Relaxed point defects in MgCd7Te8 (F-43m)

Each is one defect in a periodic cell, named by the atoms that it adds and removes. Nearby atoms may have rearranged, and its site needn't be the most stable one. Unless it was free, the lattice is the bulk crystal's, which may come from another functional.

Ga in place of one Cd atom (Cd27GaMg4Te32, charge -1), loosely relaxed in r2SCAN+rVV10:
64
Lattice="0 13.0135 0 -13.0135 0 0 0 0 13.0135" pbc="T T T"
Cd -3.254 3.227 0.018
Mg -6.503 6.511 0.009
Cd -9.783 9.762 0.015
Cd -3.288 9.723 0.071
Te -11.398 1.616 1.592
Te -4.865 1.566 1.61
Te -8.117 4.893 1.612
Te -1.588 4.889 1.582
Te -11.442 8.148 1.609
Te -8.124 11.424 1.584
Te -1.607 11.404 1.602
Te -4.924 8.088 1.681
Cd -6.544 3.159 3.209
Cd -0.022 3.233 3.246
Cd -9.856 6.462 3.209
Cd -9.78 12.993 3.246
Cd -3.291 6.391 3.288
Cd -6.622 9.721 3.29
Cd -0.073 9.721 3.284
Cd -3.291 12.935 3.285
Te -4.812 4.623 4.809
Te -8.39 8.194 4.807
Te -8.151 1.582 4.908
Te -1.615 1.571 4.857
Te -11.436 4.86 4.91
Te -1.685 8.09 4.92
Te -4.926 11.329 4.922
Te -11.44 11.401 4.856
Ga -6.164 6.847 6.159
Cd -12.965 0.049 6.509
Cd -3.214 3.158 6.541
Cd -9.656 3.358 6.549
Mg -0.01 6.516 6.499
Cd -9.851 9.798 6.537
Mg -6.503 13.002 6.501
Cd -3.289 9.726 6.621
Te -7.91 5.104 7.901
Te -11.33 1.684 8.117
Te -1.62 4.9 8.111
Te -11.428 8.104 8.148
Te -8.116 11.392 8.113
Te -1.585 11.429 8.121
Te -4.911 1.583 8.15
Te -4.814 8.2 8.385
Cd -6.557 3.36 9.648
Cd -9.656 6.454 9.649
Cd -9.753 -0.001 9.746
Cd -0.003 3.262 9.745
Cd -0.021 9.761 9.778
Cd -3.251 12.992 9.78
Cd -3.219 6.467 9.851
Cd -6.546 9.795 9.854
Te -8.122 1.681 11.326
Te -11.333 4.89 11.324
Te -1.596 1.618 11.393
Te -4.914 4.859 11.43
Te -8.154 8.096 11.429
Te -1.614 8.15 11.437
Te -11.397 11.419 11.394
Te -4.861 11.397 11.438
Mg -13.011 0.003 13.007
Cd -6.517 0.045 12.96
Cd -9.757 3.257 13.007
Cd -12.967 6.497 12.96

Ga in place of one Cd atom (Cd55GaMg8Te64, charge +1), relaxed in r2SCAN+rVV10:
128
Lattice="-13.0135 0 13.0135 0 13.0135 13.0135 -13.0135 13.0135 0" pbc="T T T"
Mg -0.023 0.018 0.01
Ga -0.014 3.25 3.254
Cd -3.247 6.51 3.289
Cd -9.767 13.026 3.287
Te -14.551 14.725 4.791
Te -4.886 4.869 4.872
Te -8.135 8.129 4.872
Te -11.393 11.372 4.872
Mg -6.503 0 6.503
Cd -3.242 3.294 6.513
Cd -6.511 6.514 6.511
Mg -0.023 6.493 6.487
Cd -9.752 9.753 6.523
Cd -12.977 13.02 6.5
Cd -9.768 16.227 6.493
Te -8.131 4.872 8.132
Te -11.412 8.114 8.113
Te -4.875 8.132 8.134
Te -14.64 11.407 8.11
Te -8.112 11.407 8.112
Te -17.884 14.625 8.09
Te -11.394 14.644 8.147
Te -14.608 17.91 8.121
Cd -9.753 6.521 9.752
Cd -13.014 9.76 9.761
Cd -6.515 9.761 9.759
Cd -16.265 13.025 9.764
Cd -9.751 12.997 9.769
Cd -19.513 16.259 9.761
Cd -13.026 16.271 9.786
Cd -16.269 19.517 9.767
Cd -9.764 19.528 9.762
Te -11.395 4.871 11.377
Te -14.642 8.109 11.41
Te -8.111 8.112 11.408
Te -17.892 11.381 11.382
Te -11.408 11.403 11.405
Te -4.874 11.384 11.387
Te -21.172 14.638 11.411
Te -14.622 14.618 11.411
Te -8.135 14.646 11.389
Te -17.906 17.903 11.403
Te -11.381 17.891 11.392
Te -14.631 21.144 11.388
Cd -9.765 3.294 13.029
Cd -12.98 6.501 13.023
Cd -16.265 9.767 13.025
Cd -9.752 9.768 13.003
Cd -19.514 13.016 13.012
Mg -13.009 13.017 13.017
Cd -6.512 13.008 13.007
Cd -3.25 16.232 13.01
Cd -16.261 16.269 13.012
Cd -9.763 16.268 13.031
Mg -19.508 19.522 13.009
Cd -13.012 19.516 13.018
Mg -6.506 19.518 13.012
Cd -16.269 22.767 13.019
Cd -9.765 22.77 13.004
Te -17.887 8.093 14.621
Te -21.17 11.407 14.638
Te -14.623 11.411 14.617
Te -8.132 11.387 14.65
Te -17.887 14.635 14.638
Te -11.406 14.623 14.623
Te -4.887 14.646 14.649
Te -21.116 17.906 14.629
Te -14.635 17.891 14.642
Te -8.115 17.915 14.618
Te -17.909 21.127 14.628
Te -11.382 21.14 14.64
Te -14.609 24.413 14.622
Te -14.555 4.786 14.73
Te -11.394 8.141 14.651
Te -24.507 14.726 14.724
Cd -9.767 6.488 16.233
Cd -3.243 13.007 16.226
Cd -19.514 9.76 16.26
Cd -13.025 9.79 16.268
Cd -16.259 13.011 16.267
Cd -9.765 13.03 16.268
Cd -19.502 16.267 16.267
Cd -13.005 16.268 16.267
Cd -6.542 16.268 16.267
Cd -16.261 19.525 16.266
Cd -9.763 19.505 16.266
Cd -19.513 22.771 16.275
Cd -13.025 22.75 16.264
Te -24.504 17.801 17.806
Te -14.611 8.122 17.907
Te -17.908 11.404 17.9
Te -11.382 11.389 17.896
Te -21.116 14.625 17.906
Te -14.638 14.642 17.892
Te -8.115 14.618 17.917
Te -17.885 17.893 17.897
Te -11.402 17.908 17.908
Te -21.171 21.121 17.895
Te -14.621 21.123 17.915
Te -17.882 24.438 17.906
Cd -16.271 9.77 19.517
Mg -19.508 13.007 19.522
Cd -13.013 13.022 19.515
Cd -16.259 16.268 19.526
Cd -9.764 16.268 19.508
Cd -19.516 19.519 19.517
Mg -13.009 19.514 19.513
Cd -22.775 22.779 19.529
Cd -16.266 22.768 19.511
Te -14.631 11.387 21.146
Te -17.911 14.63 21.125
Te -11.383 14.638 21.145
Te -21.171 17.89 21.121
Te -14.624 17.918 21.123
Te -24.42 21.105 21.102
Te -17.895 21.145 21.148
Te -21.127 24.419 21.126
Cd -13.026 16.27 22.747
Cd -16.271 13.019 22.765
Cd -9.76 13.007 22.768
Cd -19.515 16.273 22.772
Cd -16.265 19.512 22.767
Cd -26.011 22.775 22.774
Cd -19.532 22.776 22.77
Te -14.612 14.628 24.411
Te -17.886 17.909 24.435
Te -21.126 21.128 24.415
Te -24.416 24.443 24.439

Ga in place of one Cd atom (Cd55GaMg8Te64, atomic moments summing to 0.6 μB), relaxed in r2SCAN+rVV10:
128
Lattice="-13.0135 0 13.0135 0 13.0135 13.0135 -13.0135 13.0135 0" pbc="T T T"
Cd -3.265 6.523 3.258
Cd -16.25 13.017 3.253
Cd -9.759 13.014 3.255
Te -14.612 14.683 4.843
Te -4.88 4.873 4.881
Te -8.134 8.13 4.884
Te -11.388 11.378 4.882
Mg -13.011 6.505 6.505
Cd -6.508 6.504 6.51
Cd -16.265 9.766 6.496
Cd -9.762 9.757 6.522
Cd -3.255 9.758 6.503
Mg -19.509 13.016 6.502
Cd -13.019 13.03 6.49
Mg -6.503 13.007 6.508
Cd -16.252 16.268 6.507
Cd -9.763 16.261 6.503
Te -8.136 4.877 8.139
Te -11.408 8.11 8.12
Te -4.88 8.129 8.139
Te -14.638 11.395 8.125
Te -8.114 11.402 8.118
Te -17.9 14.626 8.104
Te -11.39 14.635 8.14
Te -14.617 17.913 8.114
Cd -9.766 6.509 9.768
Cd -13.012 9.763 9.757
Cd -6.52 9.755 9.765
Cd -16.267 13.026 9.755
Cd -9.762 12.999 9.765
Cd -3.254 13.018 9.762
Cd -19.509 16.26 9.756
Cd -13.026 16.27 9.764
Cd -6.503 16.263 9.76
Cd -16.267 19.507 9.761
Te -11.393 4.87 11.398
Te -14.643 8.131 11.389
Te -8.116 8.107 11.413
Te -17.89 11.387 11.38
Te -11.405 11.396 11.408
Te -4.879 11.378 11.388
Te -21.146 14.637 11.382
Te -14.622 14.62 11.408
Te -8.136 14.635 11.39
Te -17.912 17.908 11.403
Te -11.384 17.89 11.387
Te -14.643 21.145 11.384
Cd -13.024 6.502 13.02
Cd -16.267 9.767 13.019
Cd -9.767 9.75 13.013
Cd -19.517 13.017 13.009
Mg -13.012 13.012 13.012
Cd -6.509 13.007 13.017
Cd -22.77 16.259 13.02
Cd -16.269 16.268 13.007
Cd -9.762 16.267 13.025
Cd -3.26 16.265 13.004
Mg -19.52 19.512 13.017
Cd -13.014 19.523 13.013
Mg -6.508 19.521 13.01
Cd -16.266 22.771 13.027
Te -17.914 8.119 14.614
Te -11.395 8.121 14.65
Te -21.144 11.386 14.636
Te -14.621 11.405 14.621
Te -8.138 11.376 14.644
Te -24.421 14.629 14.624
Te -17.893 14.639 14.643
Te -11.407 14.62 14.622
Te -4.882 14.637 14.644
Te -21.136 17.907 14.625
Te -14.64 17.892 14.64
Te -8.116 17.913 14.62
Te -17.915 21.125 14.622
Te -11.383 21.146 14.641
Te -14.617 24.419 14.618
Te -14.629 4.862 14.669
Ga -12.992 3.253 16.244
Cd -19.516 9.76 16.268
Cd -13.025 9.763 16.267
Cd -16.266 13.005 16.266
Cd -9.761 13.022 16.268
Cd -19.532 16.267 16.266
Cd -13.008 16.267 16.267
Cd -6.52 16.269 16.267
Cd -22.778 19.506 16.274
Cd -16.268 19.529 16.267
Cd -9.76 19.512 16.268
Cd -19.509 22.775 16.273
Cd -13.024 22.774 16.264
Te -14.619 8.111 17.913
Te -17.908 11.401 17.91
Te -11.385 11.381 17.892
Te -21.126 14.616 17.914
Te -14.642 14.639 17.893
Te -8.113 14.619 17.914
Te -24.44 17.893 17.891
Te -17.892 17.887 17.891
Te -11.403 17.908 17.91
Te -21.151 21.143 17.892
Te -14.62 21.127 17.912
Te -17.898 24.427 17.904
Cd -13.011 13.016 19.519
Cd -16.266 16.268 19.53
Cd -9.759 16.267 19.514
Mg -26.024 19.519 19.518
Cd -19.517 19.524 19.516
Cd -22.769 22.777 19.529
Te -14.638 11.384 21.146
Te -17.91 14.619 21.128
Te -21.146 17.893 21.143
Te -14.621 17.912 21.128
Te -24.416 21.127 21.12
Te -17.891 21.15 21.143
Te -21.122 24.424 21.12
Te -11.386 14.64 21.15
Cd -13.025 16.268 22.774
Cd -22.776 19.531 22.772
Cd -16.265 19.517 22.768
Cd -26.018 22.77 22.772
Cd -19.529 22.78 22.768
Cd -22.768 26.02 22.768
Te -14.619 14.619 24.422
Te -17.911 17.915 24.412
Te -21.125 21.13 24.413
Te -24.411 24.417 24.409
Cd -22.774 22.775 26.017
Mg -26.018 26.021 26.019

Ga in place of one Cd atom (Cd27GaMg4Te32, charge +1), relaxed in HSE06:
64
Lattice="0 13.0135 0 -13.0135 0 0 0 0 13.0135" pbc="T T T"
Mg -0.019 0.028 0.011
Cd -3.249 3.22 0
Cd -9.767 3.291 0.018
Cd -12.98 6.501 0.014
Cd -3.257 9.758 0.007
Te -4.883 1.628 1.629
Te -8.097 4.907 1.6
Te -11.385 8.146 1.631
Te -4.876 8.101 1.618
Te -8.152 11.41 1.629
Te -1.595 11.411 1.598
Te -11.493 1.722 1.714
Te -1.53 4.787 1.716
Cd -9.771 6.483 3.22
Cd -3.245 13.005 3.22
Cd -9.77 0.011 3.285
Cd -6.516 3.255 3.252
Ga -0.013 3.251 3.255
Cd -3.245 6.503 3.286
Cd -6.51 9.756 3.254
Cd -0.015 9.764 3.254
Te -1.536 1.721 4.784
Te -11.496 4.79 4.788
Te -8.108 1.612 4.892
Te -4.883 4.878 4.878
Te -8.158 8.113 4.869
Te -1.605 8.123 4.897
Te -11.389 11.384 4.877
Te -4.879 11.421 4.885
Cd -12.981 0.012 6.498
Mg -6.493 0.005 6.502
Cd -9.773 3.214 6.493
Cd -3.243 3.286 6.512
Cd -6.513 6.51 6.51
Mg -0.02 6.498 6.482
Cd -9.757 9.756 6.524
Cd -3.261 9.762 6.507
Te -11.39 1.631 8.144
Te -4.878 1.622 8.097
Te -8.155 4.873 8.106
Te -1.596 4.908 8.109
Te -11.417 8.099 8.093
Te -4.881 8.134 8.133
Te -8.107 11.416 8.103
Te -1.616 11.41 8.11
Cd -3.26 -0.001 9.756
Cd -6.509 3.254 9.76
Cd -0.017 3.257 9.762
Cd -9.76 6.516 9.752
Cd -3.257 6.499 9.762
Cd -13.012 9.759 9.762
Cd -6.521 9.762 9.759
Cd -9.757 12.993 9.764
Te -8.157 1.639 11.403
Te -1.606 1.61 11.397
Te -11.389 4.881 11.378
Te -4.878 4.889 11.418
Te -8.116 8.116 11.401
Te -1.618 8.114 11.406
Te -11.418 11.427 11.423
Te -4.88 11.387 11.386
Cd -6.513 -0.001 13.007
Mg -6.493 6.519 13.002
Cd -9.76 9.765 13

Ga in place of one Cd atom (Cd27GaMg4Te32, charge -1), relaxed in HSE06:
64
Lattice="0 13.0135 0 -13.0135 0 0 0 0 13.0135" pbc="T T T"
Cd -9.78 3.156 0.025
Mg -6.555 6.488 0.017
Cd -0.107 6.481 0.024
Cd -9.795 9.713 0.031
Cd -3.267 9.746 0.007
Te -11.318 1.35 1.493
Te -4.904 1.606 1.635
Te -8.169 4.885 1.62
Te -1.821 4.927 1.577
Te -11.414 8.076 1.649
Te -4.95 8.134 1.587
Te -8.119 11.346 1.612
Te -1.626 11.391 1.609
Ga -12.666 3.53 2.978
Cd -3.172 0.076 3.294
Cd -6.537 3.252 3.253
Cd -9.777 6.483 3.349
Cd -3.335 6.542 3.252
Cd -0.014 9.745 3.255
Cd -6.466 9.799 3.256
Cd -9.733 12.94 3.274
Te -1.455 1.803 4.703
Te -8.13 1.598 4.911
Te -4.904 4.871 4.9
Te -1.633 8.107 4.903
Te -8.098 8.172 4.877
Te -11.401 11.363 4.908
Te -4.86 11.452 4.888
Te -11.316 5.017 5.155
Cd -0.053 0.083 6.423
Cd -3.172 3.212 6.431
Mg -6.494 0.006 6.5
Cd -6.523 6.511 6.519
Cd -9.759 9.742 6.532
Cd -3.256 9.777 6.5
Cd -9.731 3.24 6.583
Mg -0.018 6.566 6.587
Te -4.86 1.618 8.068
Te -1.625 4.897 8.128
Te -4.88 8.149 8.132
Te -8.102 11.412 8.108
Te -1.615 11.426 8.095
Te -11.399 1.599 8.155
Te -8.114 4.899 8.177
Te -11.388 8.13 8.165
Cd -3.258 0.004 9.746
Cd -6.466 3.247 9.722
Cd -13.005 9.79 9.729
Cd -0.013 3.249 9.773
Cd -9.793 6.476 9.81
Cd -3.267 6.501 9.771
Cd -6.528 9.752 9.768
Cd -9.758 12.988 9.778
Te -8.1 1.628 11.35
Te -1.633 1.602 11.412
Te -11.414 4.856 11.443
Te -4.949 4.92 11.384
Te -8.132 8.111 11.411
Te -1.63 8.164 11.356
Te -11.389 11.356 11.389
Te -4.881 11.387 11.376
Cd -3.337 3.254 12.976
Mg -0.019 12.933 12.954
Cd -6.526 12.999 13.012

Bi in place of one Cd atom (BiCd55Mg8Te64, charge +1), relaxed in r2SCAN+rVV10:
128
Lattice="-13.0135 0 13.0135 0 13.0135 13.0135 -13.0135 13.0135 0" pbc="T T T"
Cd -3.329 6.592 3.309
Cd -6.501 9.759 3.269
Cd -9.697 12.953 3.293
Te -4.903 4.879 4.88
Te -8.138 8.129 4.883
Te -11.387 11.366 4.878
Te -14.755 14.557 4.974
Cd -6.524 6.515 6.523
Cd -9.754 9.747 6.532
Cd -3.268 9.772 6.514
Mg -6.498 12.998 6.516
Cd -3.312 3.316 6.579
Mg -0.039 6.566 6.568
Cd -12.967 12.971 6.55
Cd -9.7 16.222 6.567
Te -8.14 4.874 8.14
Te -11.412 8.106 8.117
Te -4.884 8.129 8.139
Te -14.65 11.381 8.139
Te -8.116 11.4 8.121
Te -17.919 14.609 8.119
Te -14.62 17.916 8.137
Te -11.389 14.64 8.157
Cd -6.493 3.261 9.754
Cd -9.757 6.521 9.759
Cd -3.269 6.508 9.778
Cd -12.999 9.764 9.755
Cd -6.522 9.754 9.767
Cd -0.007 9.759 9.761
Cd -16.262 13.031 9.769
Cd -9.753 12.99 9.776
Cd -3.267 13.012 9.752
Cd -6.502 16.25 9.761
Cd -13.027 16.272 9.79
Cd -9.765 19.535 9.771
Te -11.394 4.869 11.377
Te -14.655 8.146 11.374
Te -8.116 8.104 11.415
Te -17.889 11.385 11.378
Te -11.408 11.396 11.41
Te -4.883 11.379 11.388
Te -21.123 14.62 11.363
Te -14.62 14.617 11.418
Te -8.138 14.637 11.392
Te -17.914 17.904 11.41
Te -11.383 17.894 11.394
Te -14.642 21.142 11.392
Cd -3.323 16.218 12.939
Cd -9.694 3.287 12.953
Cd -12.978 6.56 12.96
Cd -16.266 9.779 13.023
Cd -9.757 9.761 13.004
Mg -0.034 12.949 12.95
Cd -19.503 13.015 13.012
Mg -13.008 13.011 13.017
Cd -6.523 12.997 13.006
Cd -16.265 16.27 13.01
Cd -9.766 16.264 13.029
Mg -19.516 19.515 13.013
Cd -13.018 19.518 13.019
Mg -6.522 19.517 13.011
Cd -16.282 22.759 13.017
Cd -9.764 22.764 13.001
Te -24.29 14.489 14.485
Te -14.76 4.98 14.553
Te -17.933 8.131 14.601
Te -21.127 11.363 14.624
Te -14.624 11.41 14.623
Te -8.14 11.38 14.647
Te -17.889 14.636 14.643
Te -11.409 14.619 14.624
Te -4.903 14.64 14.641
Te -21.124 17.901 14.632
Te -14.642 17.888 14.645
Te -8.123 17.913 14.621
Te -17.918 21.119 14.624
Te -11.384 21.14 14.639
Te -14.619 24.4 14.618
Te -11.397 8.141 14.651
Cd -9.698 6.566 16.233
Cd -3.306 12.951 16.21
Cd -13.028 9.787 16.273
Cd -6.494 9.764 16.259
Cd -16.265 13.009 16.271
Cd -9.765 13.027 16.266
Bi -25.998 16.268 16.254
Cd -19.509 16.264 16.27
Cd -13.007 16.267 16.268
Cd -6.547 16.268 16.269
Cd -16.265 19.528 16.265
Cd -9.766 19.51 16.272
Cd -13.025 22.75 16.265
Te -14.623 8.129 17.92
Te -17.91 11.403 17.91
Te -11.386 11.39 17.899
Te -21.117 14.616 17.916
Te -14.642 14.64 17.894
Te -8.121 14.617 17.918
Te -17.887 17.889 17.894
Te -11.405 17.905 17.91
Te -14.62 21.117 17.916
Te -21.127 21.166 17.913
Te -17.913 24.408 17.918
Te -24.306 18.034 18.034
Cd -9.761 9.778 19.533
Cd -13.02 13.017 19.518
Mg -6.509 13.014 19.512
Cd -16.266 16.264 19.528
Cd -9.765 16.27 19.512
Cd -19.504 19.52 19.519
Mg -13.009 19.511 19.517
Cd -16.261 22.766 19.507
Te -14.643 11.386 21.149
Te -17.915 14.618 21.125
Te -11.389 14.635 21.144
Te -14.625 17.911 21.124
Te -24.41 21.145 21.141
Te -17.893 21.154 21.146
Te -21.118 24.421 21.124
Te -21.131 17.906 21.167
Cd -9.759 13.005 22.756
Cd -13.028 16.264 22.751
Cd -16.266 19.516 22.756
Cd -19.53 22.779 22.771
Te -14.622 14.616 24.408
Te -17.928 17.926 24.398
Te -21.124 21.13 24.416
Te -24.405 24.401 24.395

Bi in place of one Cd atom (BiCd27Mg4Te32, charge +1), relaxed in HSE06:
64
Lattice="0 13.0135 0 -13.0135 0 0 0 0 13.0135" pbc="T T T"
Cd -3.263 9.761 0.001
Te -11.299 1.46 1.495
Te -1.767 4.973 1.534
Te -4.898 1.627 1.628
Te -8.114 4.904 1.603
Te -11.391 8.132 1.631
Te -4.914 8.13 1.595
Te -8.121 11.369 1.607
Te -1.601 11.4 1.596
Bi -12.968 3.288 3.215
Cd -9.718 6.541 3.236
Cd -3.296 12.957 3.202
Cd -6.528 3.256 3.252
Cd -3.325 6.577 3.304
Cd -6.497 9.767 3.251
Cd -0.015 9.757 3.251
Cd -9.701 12.947 3.296
Te -8.112 1.61 4.897
Te -1.681 1.583 4.922
Te -4.897 4.879 4.879
Te -1.612 8.128 4.899
Te -8.117 8.153 4.884
Te -11.386 11.37 4.879
Te -4.897 11.408 4.903
Te -11.303 5.009 5.046
Mg -6.5 0.003 6.503
Cd -6.509 6.518 6.515
Cd -9.748 9.76 6.53
Cd -3.264 9.761 6.511
Cd -12.967 12.976 6.545
Cd -9.704 3.208 6.573
Cd -3.295 3.305 6.562
Mg -0.035 6.577 6.565
Te -4.896 1.604 8.111
Te -8.121 4.899 8.147
Te -1.602 4.911 8.121
Te -11.389 8.13 8.132
Te -4.881 8.139 8.135
Te -8.102 11.415 8.104
Te -1.63 11.39 8.13
Te -11.388 1.627 8.154
Cd -6.495 3.256 9.75
Cd -0.017 3.258 9.767
Cd -9.762 6.515 9.773
Cd -3.263 6.505 9.762
Cd -13.004 9.765 9.755
Cd -6.521 9.762 9.759
Cd -9.748 12.989 9.761
Cd -3.264 13.01 9.759
Te -8.115 1.622 11.364
Te -1.614 1.608 11.394
Te -11.392 4.877 11.39
Te -4.915 4.912 11.391
Te -8.113 8.116 11.401
Te -1.635 8.151 11.37
Te -11.389 11.387 11.39
Te -4.88 11.386 11.381
Cd -3.328 3.203 12.944
Mg -0.034 12.955 12.943
Cd -9.715 3.272 12.976
Cd -12.997 6.548 12.974
Mg -6.513 6.516 13.005
Cd -9.761 9.743 13.003
Cd -6.51 13.004 13.002

Bi in place of one Cd atom (BiCd27Mg4Te32, atomic moments summing to 0.6 μB), loosely relaxed in HSE06:
64
Lattice="0 13.0135 0 -13.0135 0 0 0 0 13.0135" pbc="T T T"
Mg -6.535 6.499 0.01
Cd -9.783 9.721 0.017
Cd -3.268 9.752 0.019
Te -11.24 1.355 1.432
Te -1.841 5.013 1.488
Te -8.143 4.894 1.615
Te -11.408 8.104 1.649
Te -4.923 8.111 1.603
Te -8.129 11.352 1.619
Te -1.639 11.398 1.628
Te -4.913 1.586 1.662
Bi -12.498 3.717 2.782
Cd -3.204 0.041 3.336
Cd -6.536 3.253 3.255
Cd -9.723 6.538 3.288
Cd -3.354 6.541 3.335
Cd -6.468 9.785 3.25
Cd -0.021 9.756 3.253
Cd -9.727 12.909 3.331
Te -1.517 1.761 4.754
Te -8.128 1.596 4.911
Te -4.914 4.847 4.921
Te -1.626 8.112 4.907
Te -8.095 8.184 4.89
Te -11.426 11.363 4.922
Te -4.885 11.421 4.906
Te -11.25 5.057 5.141
Cd -0.091 0.063 6.448
Cd -3.207 3.177 6.473
Cd -6.526 6.511 6.523
Cd -9.769 9.748 6.537
Cd -3.269 9.762 6.517
Mg -6.504 13.007 6.51
Cd -9.729 3.175 6.612
Mg -0.065 6.551 6.587
Te -4.886 1.598 8.098
Te -1.64 4.882 8.127
Te -11.402 8.112 8.145
Te -4.887 8.134 8.143
Te -8.114 11.407 8.113
Te -1.63 11.406 8.114
Te -11.425 1.585 8.163
Te -8.13 4.889 8.167
Cd -6.469 3.257 9.731
Cd -13.003 9.785 9.731
Cd -0.021 3.255 9.766
Cd -9.783 6.493 9.796
Cd -3.269 6.493 9.774
Cd -6.53 9.754 9.766
Cd -9.767 12.981 9.775
Cd -3.269 13.002 9.758
Te -8.091 1.615 11.336
Te -1.644 8.179 11.345
Te -1.628 1.6 11.408
Te -11.407 4.861 11.416
Te -4.928 4.907 11.407
Te -8.127 8.107 11.412
Te -11.4 11.368 11.405
Te -4.887 11.377 11.387
Cd -9.715 3.224 12.977
Cd -3.361 3.171 12.975
Cd -0.036 6.548 12.973
Mg -0.065 12.926 12.961
Cd -6.525 12.997 13.012

Cr in place of one Cd atom (Cd27CrMg4Te32, charge +4, atomic moments summing to 3.3 μB), relaxed in r2SCAN+rVV10:
64
Lattice="0 13.0135 0 -13.0135 0 0 0 0 13.0135" pbc="T T T"
Cd -9.765 3.248 0.019
Cd -0.009 6.509 0.005
Cd -3.255 9.758 0.026
Cd -6.505 13.004 0.005
Te -11.397 1.616 1.601
Te -4.877 1.649 1.64
Te -8.1 4.913 1.581
Te -1.647 4.891 1.642
Te -11.365 8.135 1.64
Te -4.9 8.113 1.611
Te -8.122 11.366 1.642
Te -1.599 11.414 1.597
Cd -9.767 0.008 3.245
Cd -13.005 3.246 3.245
Cd -6.566 3.249 3.242
Cd -9.765 6.447 3.242
Cd -3.275 6.53 3.27
Cd -6.484 9.737 3.271
Cd -0.027 9.758 3.251
Cd -3.256 12.985 3.251
Te -8.114 1.606 4.887
Te -1.645 1.649 4.873
Te -11.407 4.899 4.887
Te -1.615 8.114 4.894
Te -11.363 11.368 4.873
Te -4.899 11.396 4.895
Te -4.997 4.954 4.991
Te -8.059 8.015 4.991
Mg -6.497 0.011 6.494
Cd -9.757 3.255 6.453
Mg -13.002 6.515 6.494
Cr -6.505 6.507 6.488
Cd -3.276 9.736 6.481
Cd -0.008 13.005 6.499
Cd -3.247 3.249 6.563
Cd -9.764 9.766 6.563
Te -8.016 4.999 8.008
Te -5.002 8.01 8.05
Te -4.891 1.607 8.111
Te -11.359 1.653 8.122
Te -1.587 4.913 8.098
Te -11.406 8.123 8.111
Te -8.1 11.426 8.099
Te -1.645 11.368 8.117
Cd -3.249 0.007 9.763
Cd -0.022 3.248 9.761
Cd -6.46 3.256 9.752
Cd -3.248 6.45 9.761
Cd -9.759 6.552 9.751
Cd -13.006 9.764 9.763
Cd -6.563 9.765 9.761
Cd -9.765 12.991 9.761
Te -1.605 1.615 11.392
Te -8.126 1.654 11.356
Te -11.36 4.887 11.357
Te -4.893 4.9 11.401
Te -8.114 8.119 11.398
Te -1.645 8.137 11.362
Te -11.397 11.406 11.393
Te -4.876 11.368 11.362
Mg -13.004 0.009 13
Cd -3.25 3.246 12.999
Mg -6.498 6.515 12.995
Cd -9.767 9.761 12.998

Cr in place of one Cd atom (Cd27CrMg4Te32, charge +2, atomic moments summing to 2 μB), relaxed in r2SCAN+rVV10:
64
Lattice="0 13.0135 0 -13.0135 0 0 0 0 13.0135" pbc="T T T"
Cd -9.766 3.245 0.008
Cd -3.247 9.766 0.02
Te -11.399 1.61 1.607
Te -4.877 1.643 1.641
Te -8.098 4.915 1.584
Te -1.649 4.889 1.645
Te -11.372 8.137 1.64
Te -4.9 8.112 1.612
Te -8.123 11.364 1.645
Te -1.596 11.417 1.595
Cd -6.565 3.242 3.232
Cd 0 3.241 3.243
Cd -9.772 6.449 3.23
Cd -0.021 9.767 3.246
Cd -9.77 13.011 3.244
Cd -3.247 12.992 3.244
Cd -3.266 6.536 3.264
Cd -6.477 9.743 3.266
Te -8.113 1.605 4.89
Te -1.647 1.642 4.878
Te -11.409 4.901 4.889
Te -1.615 8.113 4.898
Te -11.368 11.365 4.88
Te -4.901 11.398 4.897
Te -5.002 4.956 4.992
Te -8.059 8.01 4.994
Cd -9.761 3.253 6.449
Mg -6.493 0.008 6.487
Mg -13.004 6.521 6.488
Cr -6.501 6.51 6.481
Cd -3.268 9.746 6.475
Cd -0.002 13.011 6.508
Cd -3.243 3.244 6.562
Cd -9.769 9.77 6.568
Te -8.005 5.01 7.994
Te -5.007 8.007 8.043
Te -4.898 1.604 8.111
Te -11.362 1.652 8.12
Te -1.59 4.914 8.094
Te -11.409 8.113 8.114
Te -8.098 11.424 8.097
Te -1.647 11.365 8.122
Cd -3.246 0.001 9.766
Cd -6.464 3.249 9.756
Cd -0.008 3.247 9.76
Cd -3.242 6.448 9.763
Cd -9.761 6.55 9.761
Cd -6.563 9.772 9.765
Cd 0 9.765 9.768
Cd -9.767 13.006 9.759
Te -8.129 1.649 11.36
Te -1.608 1.614 11.394
Te -11.363 4.884 11.362
Te -4.9 4.898 11.401
Te -8.113 8.116 11.404
Te -1.648 8.132 11.367
Te -11.401 11.406 11.392
Te -4.878 11.367 11.367
Mg -13.003 0.01 12.998
Cd -3.247 3.245 13.005
Mg -6.491 6.522 13
Cd -0.002 6.502 13.012
Cd -9.769 9.77 13.006
Cd -6.511 13.011 13.011
